Relaxed structures from a DFT study of Ca on Rh's site at the intrinsic stacking fault on (111) in Rh (Fm-3m)

They can include metastable forms and reference structures, such as a clean host or a free molecule. Learned potentials proposed many of the starting structures, and made any amorphous part.

A guest at one site (CaRh131), relaxed in r2SCAN:
132
Lattice="8.0634 -4.6554 0 0 9.3109 0 0 0 24.1441" pbc="T T T"
Rh 5.374 -3.103 2.185
Rh 1.344 -0.776 2.186
Rh 4.033 -0.777 2.187
Rh 6.718 -0.775 2.185
Rh 0 1.552 2.186
Rh 2.688 1.552 2.186
Rh 5.377 1.553 2.185
Rh 1.344 3.881 2.187
Rh 4.033 3.88 2.185
Rh 6.718 3.879 2.187
Rh 0 6.205 2.185
Rh 2.688 6.205 2.185
Rh 6.721 -3.881 4.372
Rh 2.688 -1.55 4.372
Rh 5.377 -1.552 4.381
Rh 1.344 0.776 4.383
Rh 4.03 0.775 4.372
Rh 6.72 0.776 4.378
Rh 0.002 3.103 4.372
Rh 2.686 3.103 4.372
Rh 5.375 3.103 4.381
Rh 1.344 5.433 4.381
Rh 4.032 5.431 4.378
Rh -0.001 7.761 4.372
Rh 6.7 -2.316 6.546
Rh 4.051 2.339 6.546
Rh 1.344 6.961 6.546
Rh 0 0 6.572
Rh 2.688 0 6.572
Rh 5.371 0.004 6.574
Rh 8.062 -0.006 6.574
Rh 1.344 2.328 6.572
Rh 6.726 2.329 6.574
Rh 2.689 4.649 6.574
Rh 5.38 4.66 6.574
Rh 4.026 6.985 6.574
Rh 8.036 -3.088 8.728
Rh 2.715 1.567 8.728
Rh 1.344 8.504 8.728
Rh 5.373 -3.1 8.762
Rh 4.013 -0.765 8.78
Rh 6.715 -0.776 8.762
Rh 5.378 1.556 8.762
Rh 1.344 3.858 8.78
Rh 4.036 3.88 8.762
Rh 6.738 3.89 8.78
Rh 0.002 6.203 8.762
Rh 2.686 6.203 8.762
Rh 5.376 -1.552 10.966
Rh 8.033 -1.501 10.965
Ca 1.344 0.776 11.002
Rh 4.091 0.777 10.965
Rh 6.72 0.776 10.962
Rh 5.376 3.104 10.966
Rh 8.035 3.052 10.965
Rh 2.718 3.154 10.965
Rh 1.344 5.431 10.966
Rh 4.032 5.431 10.962
Rh 6.661 5.432 10.965
Rh 2.717 7.708 10.965
Rh 8.013 -3.074 13.227
Rh 4.015 -0.766 13.172
Rh 6.718 -0.769 13.187
Rh 8.059 1.547 13.187
Rh 2.738 1.581 13.227
Rh 5.382 1.55 13.187
Rh 1.344 3.86 13.172
Rh 4.034 3.886 13.187
Rh 6.736 3.889 13.172
Rh 2.693 6.202 13.187
Rh 5.369 6.205 13.187
Rh 1.344 8.477 13.227
Rh 2.695 -1.553 15.387
Rh 5.376 -1.552 15.374
Rh 1.344 0.776 15.36
Rh 4.037 0.77 15.387
Rh 6.72 0.776 15.382
Rh 0.002 3.111 15.387
Rh 2.685 3.111 15.387
Rh 5.375 3.104 15.374
Rh 8.056 3.102 15.387
Rh 1.344 5.432 15.374
Rh 4.032 5.431 15.382
Rh 6.714 5.426 15.387
Rh 4.033 -2.327 17.568
Rh 6.718 -2.327 17.57
Rh 0.002 0.001 17.565
Rh 2.686 0.001 17.565
Rh 5.376 -0.001 17.568
Rh 1.344 2.326 17.565
Rh 4.034 2.329 17.57
Rh 6.719 2.328 17.568
Rh 0.001 4.656 17.568
Rh 2.687 4.656 17.568
Rh 5.375 4.654 17.568
Rh 1.344 6.981 17.57
Rh 5.376 -3.104 19.761
Rh 1.344 -0.776 19.76
Rh 4.032 -0.776 19.76
Rh 6.72 -0.776 19.761
Rh 0 1.552 19.76
Rh 2.688 1.552 19.76
Rh 5.375 1.551 19.761
Rh 1.344 3.88 19.76
Rh 4.031 3.88 19.761
Rh 6.719 3.879 19.76
Rh 0 6.208 19.761
Rh 2.688 6.208 19.761
Rh 1.344 0.776 21.949
Rh 6.72 0.776 21.95
Rh 4.032 5.431 21.95
Rh 6.719 -3.88 21.951
Rh 2.688 -1.552 21.951
Rh 5.375 -1.551 21.951
Rh 4.032 0.776 21.951
Rh 0 3.104 21.951
Rh 2.688 3.104 21.951
Rh 5.376 3.104 21.951
Rh 1.344 5.431 21.951
Rh 0 7.759 21.951
Rh 4.032 -2.327 24.141
Rh 6.719 -2.328 24.141
Rh 0.001 0.001 24.139
Rh 2.687 0.001 24.139
Rh 5.375 0 24.141
Rh 1.344 2.326 24.139
Rh 4.032 2.328 24.141
Rh 6.72 2.328 24.141
Rh 0 4.655 24.141
Rh 2.688 4.655 24.141
Rh 5.376 4.655 24.141
Rh 1.344 6.983 24.141

A guest at one site (CaRh131), relaxed in r2SCAN:
132
Lattice="8.0634 -4.6554 0 0 9.3109 0 0 0 24.1441" pbc="T T T"
Rh 5.376 -3.104 2.184
Rh 1.343 -0.775 2.177
Rh 4.033 -0.775 2.177
Rh 6.721 -0.777 2.187
Rh 0 1.551 2.177
Rh 2.688 1.552 2.184
Rh 5.376 1.551 2.177
Rh 1.345 3.88 2.177
Rh 4.031 3.88 2.177
Rh 6.718 3.879 2.187
Rh 0 6.207 2.184
Rh 2.688 6.209 2.187
Rh 8.047 -1.542 4.349
Rh 5.392 3.113 4.349
Rh 2.688 7.74 4.349
Rh 6.724 -3.875 4.379
Rh 5.37 -1.55 4.379
Rh 1.343 0.776 4.37
Rh 4.032 0.776 4.37
Rh 6.715 0.78 4.379
Rh 2.688 3.104 4.37
Rh 1.342 5.426 4.379
Rh 4.033 5.426 4.379
Rh 0.006 7.761 4.379
Rh 2.688 -0.038 6.523
Rh 1.311 2.347 6.523
Rh 4.064 2.347 6.523
Rh 6.715 -2.323 6.573
Rh 0.017 0.01 6.591
Rh 5.358 0.01 6.591
Rh 8.057 0.002 6.573
Rh 6.724 2.332 6.573
Rh 2.688 4.635 6.591
Rh 5.382 4.657 6.573
Rh 1.346 6.977 6.573
Rh 4.03 6.977 6.573
Rh 5.376 -3.104 8.772
Rh 8.013 -3.102 8.777
Rh 4.056 -0.82 8.777
Rh 6.719 -0.776 8.777
Ca 2.688 1.552 8.795
Rh 5.426 1.553 8.777
Rh 1.318 3.922 8.777
Rh 4.058 3.922 8.777
Rh 6.72 3.88 8.777
Rh 0 6.207 8.772
Rh 2.688 6.207 8.777
Rh 1.32 8.491 8.777
Rh 5.377 -1.557 10.975
Rh 2.688 -1.534 10.962
Rh 1.301 0.751 11.032
Rh 4.074 0.751 11.032
Rh 6.725 0.778 10.975
Rh 0.016 3.095 10.962
Rh 5.36 3.095 10.962
Rh 8.062 3.098 10.975
Rh 2.688 3.153 11.032
Rh 1.34 5.435 10.975
Rh 4.036 5.435 10.975
Rh 6.714 5.433 10.975
Rh 5.376 -3.104 13.188
Rh 8.054 -3.097 13.198
Rh 4.031 -0.787 13.198
Rh 6.718 -0.775 13.182
Rh 2.688 1.552 13.177
Rh 5.385 1.558 13.198
Rh 1.334 3.884 13.198
Rh 4.042 3.884 13.198
Rh 6.722 3.881 13.182
Rh 0 6.207 13.188
Rh 2.688 6.205 13.182
Rh 1.345 8.524 13.198
Rh 6.719 -3.879 15.374
Rh 5.375 -1.552 15.374
Rh 8.062 -1.551 15.379
Rh 1.345 0.776 15.375
Rh 4.031 0.776 15.375
Rh 6.72 0.776 15.374
Rh 2.688 3.103 15.375
Rh 5.377 3.104 15.379
Rh 1.343 5.431 15.374
Rh 4.032 5.431 15.374
Rh 0 7.759 15.374
Rh 2.688 7.757 15.379
Rh 4.032 -2.327 17.563
Rh 6.72 -2.329 17.563
Rh 0 0 17.562
Rh 2.688 0 17.563
Rh 5.376 0 17.562
Rh 1.344 2.328 17.563
Rh 4.032 2.328 17.563
Rh 6.719 2.327 17.563
Rh 0.001 4.656 17.563
Rh 2.688 4.655 17.562
Rh 5.375 4.656 17.563
Rh 1.343 6.984 17.563
Rh 5.376 -3.104 19.756
Rh 1.344 -0.776 19.756
Rh 4.031 -0.776 19.756
Rh 6.719 -0.776 19.757
Rh 0 1.552 19.756
Rh 2.688 1.552 19.755
Rh 5.376 1.552 19.756
Rh 1.343 3.879 19.756
Rh 4.032 3.879 19.756
Rh 6.72 3.88 19.757
Rh 0 6.207 19.756
Rh 2.688 6.207 19.757
Rh 6.72 -3.879 21.947
Rh 2.688 -1.552 21.947
Rh 5.375 -1.552 21.947
Rh 1.344 0.776 21.944
Rh 4.031 0.776 21.944
Rh 6.719 0.776 21.947
Rh 0 3.104 21.947
Rh 2.688 3.103 21.944
Rh 5.375 3.104 21.947
Rh 1.344 5.431 21.947
Rh 4.032 5.431 21.947
Rh 0 7.759 21.947
Rh 6.719 -2.327 24.136
Rh 0 0 24.137
Rh 2.688 0 24.135
Rh 5.376 0 24.137
Rh 8.063 0 24.136
Rh 1.344 2.328 24.135
Rh 4.032 2.328 24.135
Rh 6.72 2.328 24.136
Rh 2.688 4.656 24.137
Rh 5.377 4.656 24.136
Rh 1.344 6.982 24.136
Rh 4.032 6.982 24.136

A guest at one site (CaRh131), relaxed in r2SCAN:
132
Lattice="8.0634 -4.6554 0 0 9.3109 0 0 0 24.1441" pbc="T T T"
Rh 5.358 -3.093 2.154
Rh 1.345 -0.776 2.175
Rh 4.028 -0.771 2.184
Rh 6.717 -0.782 2.184
Rh 0 1.553 2.175
Rh 2.705 1.562 2.154
Rh 5.382 1.553 2.184
Rh 1.346 3.873 2.184
Rh 4.036 3.885 2.184
Rh 6.719 3.879 2.175
Rh 0 6.187 2.154
Rh 2.681 6.208 2.184
Rh 6.687 -3.861 4.322
Rh 1.377 0.795 4.322
Rh 0 7.721 4.322
Rh 5.371 -1.55 4.376
Rh 2.671 -1.542 4.393
Rh 4.036 0.779 4.376
Rh 6.721 0.771 4.376
Rh 0 3.084 4.393
Rh 2.693 3.105 4.376
Rh 5.393 3.113 4.393
Rh 1.343 5.426 4.376
Rh 4.028 5.435 4.376
Rh 4.031 -2.327 6.585
Rh 6.693 -2.282 6.585
Ca 0 0 6.577
Rh 2.741 0 6.585
Rh 5.376 0 6.584
Rh 4.032 2.328 6.585
Rh 6.693 2.281 6.585
Rh 1.371 2.374 6.585
Rh 0 4.655 6.585
Rh 2.688 4.655 6.584
Rh 5.322 4.656 6.585
Rh 1.37 6.937 6.585
Rh 5.391 -3.113 8.77
Rh 1.371 -0.791 8.843
Rh 4.035 -0.781 8.785
Rh 6.722 -0.77 8.785
Rh 2.672 1.543 8.77
Rh 0 1.583 8.843
Rh 5.37 1.551 8.785
Rh 1.342 3.885 8.785
Rh 4.028 3.875 8.785
Rh 6.693 3.864 8.843
Rh 0 6.225 8.77
Rh 2.694 6.207 8.785
Rh 6.716 -3.877 10.986
Rh 2.705 -1.562 11.008
Rh 5.382 -1.551 10.971
Rh 1.348 0.778 10.986
Rh 4.029 0.77 10.971
Rh 6.716 0.781 10.971
Rh 0 3.124 11.008
Rh 2.681 3.104 10.971
Rh 5.358 3.094 11.008
Rh 1.347 5.437 10.971
Rh 4.035 5.426 10.971
Rh 0 7.754 10.986
Rh 5.372 -3.102 13.186
Rh 1.346 -0.777 13.187
Rh 4.033 -0.775 13.187
Rh 6.718 -0.775 13.187
Rh 0 1.554 13.187
Rh 2.691 1.554 13.186
Rh 5.376 1.55 13.187
Rh 1.345 3.88 13.187
Rh 4.03 3.88 13.187
Rh 6.718 3.879 13.187
Rh 0 6.203 13.186
Rh 2.688 6.205 13.187
Rh 6.719 -3.88 15.369
Rh 2.689 -1.553 15.373
Rh 5.378 -1.552 15.371
Rh 1.344 0.776 15.369
Rh 4.031 0.774 15.371
Rh 6.719 0.778 15.371
Rh 0 3.105 15.373
Rh 2.686 3.104 15.371
Rh 5.374 3.103 15.373
Rh 1.345 5.433 15.371
Rh 4.033 5.43 15.371
Rh 0 7.759 15.369
Rh 4.031 -2.327 17.561
Rh 6.719 -2.328 17.559
Rh 0 0 17.556
Rh 2.688 0.001 17.559
Rh 5.376 0 17.557
Rh 1.344 2.327 17.559
Rh 4.032 2.328 17.561
Rh 6.72 2.328 17.559
Rh 0 4.655 17.561
Rh 2.688 4.655 17.557
Rh 5.376 4.656 17.559
Rh 1.343 6.983 17.559
Rh 1.343 -0.776 19.749
Rh 0 1.551 19.749
Rh 6.72 3.88 19.749
Rh 5.376 -3.104 19.752
Rh 4.032 -0.776 19.752
Rh 6.719 -0.776 19.752
Rh 2.687 1.552 19.752
Rh 5.376 1.552 19.752
Rh 1.344 3.879 19.752
Rh 4.032 3.88 19.752
Rh 0 6.208 19.752
Rh 2.688 6.207 19.752
Rh 6.72 -3.88 21.941
Rh 2.688 -1.552 21.943
Rh 5.374 -1.551 21.941
Rh 1.344 0.776 21.941
Rh 4.033 0.777 21.941
Rh 6.719 0.774 21.941
Rh 0 3.104 21.943
Rh 2.689 3.105 21.941
Rh 5.376 3.104 21.943
Rh 1.344 5.43 21.941
Rh 4.03 5.432 21.941
Rh 0 7.759 21.941
Rh 4.032 -2.328 24.137
Rh 6.721 -2.327 24.126
Rh 0 0 24.135
Rh 2.688 -0.001 24.126
Rh 5.376 0 24.134
Rh 1.343 2.328 24.126
Rh 4.031 2.328 24.137
Rh 6.719 2.329 24.126
Rh 0 4.656 24.137
Rh 2.688 4.655 24.134
Rh 5.376 4.654 24.126
Rh 1.345 6.984 24.126

A guest at one site (CaRh131), relaxed in r2SCAN:
132
Lattice="8.0634 -4.6554 0 0 9.3109 0 0 0 24.1441" pbc="T T T"
Rh 0.017 0.01 0.004
Rh 5.359 0.01 0.004
Rh 2.688 4.636 0.004
Rh 5.376 -3.104 2.192
Rh 8.01 -3.104 2.192
Rh 4.058 -0.822 2.192
Rh 6.72 -0.776 2.192
Ca 2.688 1.552 2.195
Rh 5.429 1.552 2.192
Rh 1.317 3.925 2.192
Rh 4.058 3.925 2.192
Rh 6.719 3.879 2.192
Rh 0 6.207 2.192
Rh 2.688 6.208 2.192
Rh 1.317 8.489 2.192
Rh 5.381 -1.554 4.397
Rh 2.688 -1.532 4.381
Rh 6.724 0.772 4.397
Rh 0.017 3.094 4.381
Rh 5.359 3.094 4.381
Rh 8.058 3.102 4.397
Rh 1.345 5.437 4.397
Rh 4.031 5.437 4.397
Rh 6.715 5.427 4.397
Rh 1.311 0.757 4.451
Rh 4.065 0.757 4.451
Rh 2.688 3.142 4.451
Rh 4.034 -2.321 6.592
Rh 6.724 -2.333 6.592
Rh 2.688 -0.002 6.601
Rh 5.392 -0.01 6.624
Rh 1.343 2.329 6.601
Rh 4.033 2.329 6.601
Rh 6.715 2.322 6.592
Rh 8.047 4.646 6.624
Rh 0.007 4.655 6.592
Rh 2.688 4.675 6.624
Rh 5.369 4.655 6.592
Rh 1.341 6.99 6.592
Rh 5.376 -3.104 8.785
Rh 1.345 -0.777 8.792
Rh 4.03 -0.777 8.792
Rh 6.72 -0.776 8.782
Rh 0 1.553 8.792
Rh 2.688 1.552 8.785
Rh 5.376 1.553 8.792
Rh 1.343 3.879 8.792
Rh 4.033 3.879 8.792
Rh 6.719 3.879 8.782
Rh 0 6.207 8.785
Rh 2.688 6.208 8.782
Rh 2.688 -1.551 10.97
Rh 5.377 -1.553 10.973
Rh 1.344 0.776 10.973
Rh 4.032 0.776 10.973
Rh 6.721 0.776 10.973
Rh 0.001 3.103 10.97
Rh 2.688 3.104 10.973
Rh 5.375 3.103 10.97
Rh 8.063 3.103 10.973
Rh 1.343 5.433 10.973
Rh 4.032 5.433 10.973
Rh 6.718 5.431 10.973
Rh 5.376 -3.104 13.175
Rh 1.343 -0.776 13.178
Rh 4.032 -0.776 13.178
Rh 6.719 -0.776 13.179
Rh -0.001 1.551 13.178
Rh 2.688 1.552 13.174
Rh 5.376 1.551 13.178
Rh 1.344 3.88 13.178
Rh 4.032 3.88 13.178
Rh 6.72 3.88 13.179
Rh 0 6.207 13.175
Rh 2.688 6.207 13.179
Rh 6.719 -3.88 15.364
Rh 2.688 -1.552 15.362
Rh 5.376 -1.552 15.364
Rh 1.345 0.776 15.359
Rh 4.031 0.776 15.359
Rh 6.72 0.776 15.364
Rh 0 3.104 15.362
Rh 2.688 3.103 15.359
Rh 5.376 3.104 15.362
Rh 1.344 5.432 15.364
Rh 4.032 5.432 15.364
Rh 0 7.759 15.364
Rh 6.719 -2.327 17.55
Rh 2.688 0 17.549
Rh 8.062 0.001 17.55
Rh 1.343 2.328 17.549
Rh 4.032 2.328 17.549
Rh 6.721 2.328 17.55
Rh 5.377 4.656 17.55
Rh 1.344 6.982 17.55
Rh 4.032 6.982 17.55
Rh 0.001 0.001 17.551
Rh 5.375 0.001 17.551
Rh 2.688 4.654 17.551
Rh 5.376 -3.104 19.745
Rh 1.343 -0.776 19.738
Rh 4.033 -0.776 19.738
Rh 6.72 -0.776 19.749
Rh 0 1.551 19.738
Rh 2.688 1.552 19.746
Rh 5.376 1.551 19.738
Rh 1.345 3.88 19.738
Rh 4.031 3.88 19.738
Rh 6.719 3.879 19.749
Rh 0 6.207 19.745
Rh 2.688 6.207 19.749
Rh 6.724 -3.874 21.941
Rh 5.369 -1.55 21.941
Rh 8.046 -1.542 21.91
Rh 1.343 0.775 21.932
Rh 4.032 0.775 21.932
Rh 6.715 0.781 21.941
Rh 2.688 3.104 21.932
Rh 5.393 3.114 21.91
Rh 1.342 5.425 21.941
Rh 4.034 5.425 21.941
Rh 2.688 7.739 21.91
Rh 0.007 7.761 21.941
Rh 6.715 -2.324 24.132
Rh 2.688 -0.037 24.081
Rh 8.058 0.002 24.132
Rh 1.312 2.346 24.081
Rh 4.063 2.346 24.081
Rh 6.724 2.331 24.132
Rh 5.381 4.657 24.132
Rh 1.345 6.978 24.132
Rh 4.031 6.978 24.132

A guest at one site (CaRh131), relaxed in r2SCAN:
132
Lattice="8.0634 -4.6554 0 0 9.3109 0 0 0 24.1441" pbc="T T T"
Rh 4.032 -2.328 -0.002
Rh 6.693 -2.282 -0.002
Ca 0 0 -0.002
Rh 2.741 0 -0.002
Rh 5.376 0 -0.002
Rh 4.032 2.328 -0.002
Rh 6.693 2.282 -0.002
Rh 1.371 2.374 -0.002
Rh 0 4.655 -0.002
Rh 2.688 4.655 -0.002
Rh 5.322 4.655 -0.002
Rh 1.371 6.937 -0.002
Rh 5.393 -3.114 2.186
Rh 4.035 -0.78 2.203
Rh 6.721 -0.771 2.203
Rh 2.671 1.542 2.186
Rh 5.371 1.551 2.203
Rh 1.342 3.885 2.203
Rh 4.028 3.876 2.203
Rh 0 6.227 2.186
Rh 2.693 6.206 2.203
Rh 1.375 -0.794 2.256
Rh 0 1.588 2.256
Rh 6.689 3.862 2.256
Rh 6.718 -3.879 4.404
Rh 2.707 -1.563 4.426
Rh 5.382 -1.553 4.395
Rh 1.345 0.777 4.404
Rh 4.027 0.771 4.395
Rh 6.717 0.782 4.395
Rh 0 3.125 4.426
Rh 2.681 3.102 4.395
Rh 5.357 3.093 4.426
Rh 1.346 5.438 4.395
Rh 4.036 5.426 4.395
Rh 0 7.757 4.404
Rh 4.031 -2.327 6.59
Rh 6.719 -2.328 6.6
Rh 0 0 6.593
Rh 2.688 0.001 6.6
Rh 5.376 0 6.593
Rh 1.344 2.327 6.6
Rh 4.032 2.328 6.59
Rh 6.72 2.328 6.6
Rh 0 4.655 6.59
Rh 2.688 4.655 6.593
Rh 5.376 4.656 6.6
Rh 1.343 6.983 6.6
Rh 5.375 -3.103 8.781
Rh 1.344 -0.776 8.784
Rh 4.033 -0.777 8.783
Rh 6.72 -0.774 8.783
Rh 0 1.551 8.784
Rh 2.689 1.552 8.781
Rh 5.374 1.551 8.783
Rh 1.344 3.881 8.783
Rh 4.03 3.879 8.783
Rh 6.72 3.88 8.784
Rh 0 6.206 8.781
Rh 2.689 6.206 8.783
Rh 6.72 -3.88 10.969
Rh 2.688 -1.552 10.968
Rh 5.376 -1.552 10.967
Rh 1.343 0.776 10.969
Rh 4.032 0.776 10.967
Rh 6.719 0.776 10.967
Rh 0 3.104 10.968
Rh 2.688 3.104 10.967
Rh 5.376 3.104 10.968
Rh 1.344 5.432 10.967
Rh 4.032 5.431 10.967
Rh 0 7.76 10.969
Rh 5.376 -3.104 13.173
Rh 1.343 -0.776 13.171
Rh 4.032 -0.776 13.174
Rh 6.719 -0.776 13.174
Rh 0 1.551 13.171
Rh 2.688 1.552 13.173
Rh 5.376 1.552 13.174
Rh 1.344 3.879 13.174
Rh 4.032 3.88 13.174
Rh 6.72 3.88 13.171
Rh 0 6.207 13.173
Rh 2.688 6.207 13.174
Rh 6.72 -3.88 15.356
Rh 2.689 -1.552 15.359
Rh 5.374 -1.551 15.357
Rh 1.344 0.776 15.356
Rh 4.033 0.777 15.357
Rh 6.72 0.774 15.357
Rh 0 3.105 15.359
Rh 2.689 3.104 15.357
Rh 5.375 3.103 15.359
Rh 1.344 5.43 15.357
Rh 4.03 5.432 15.357
Rh 0 7.759 15.356
Rh 6.72 -2.328 17.54
Rh 0 0 17.548
Rh 2.688 -0.001 17.54
Rh 5.376 0 17.548
Rh 1.343 2.328 17.54
Rh 6.719 2.328 17.54
Rh 2.688 4.655 17.548
Rh 5.376 4.655 17.54
Rh 1.344 6.984 17.54
Rh 4.032 -2.328 17.551
Rh 4.031 2.327 17.551
Rh 0 4.656 17.551
Rh 5.357 -3.093 19.715
Rh 1.345 -0.777 19.736
Rh 4.027 -0.771 19.746
Rh 6.717 -0.782 19.746
Rh 0 1.554 19.736
Rh 2.707 1.563 19.715
Rh 5.382 1.553 19.746
Rh 1.346 3.873 19.746
Rh 4.036 3.885 19.746
Rh 6.718 3.879 19.736
Rh 0 6.186 19.715
Rh 2.681 6.209 19.746
Rh 6.689 -3.862 21.885
Rh 5.371 -1.551 21.938
Rh 1.375 0.794 21.885
Rh 4.035 0.78 21.938
Rh 6.721 0.771 21.938
Rh 2.693 3.105 21.938
Rh 1.342 5.426 21.938
Rh 4.028 5.435 21.938
Rh 0 7.723 21.885
Rh 2.671 -1.542 21.954
Rh 0 3.084 21.954
Rh 5.393 3.114 21.954
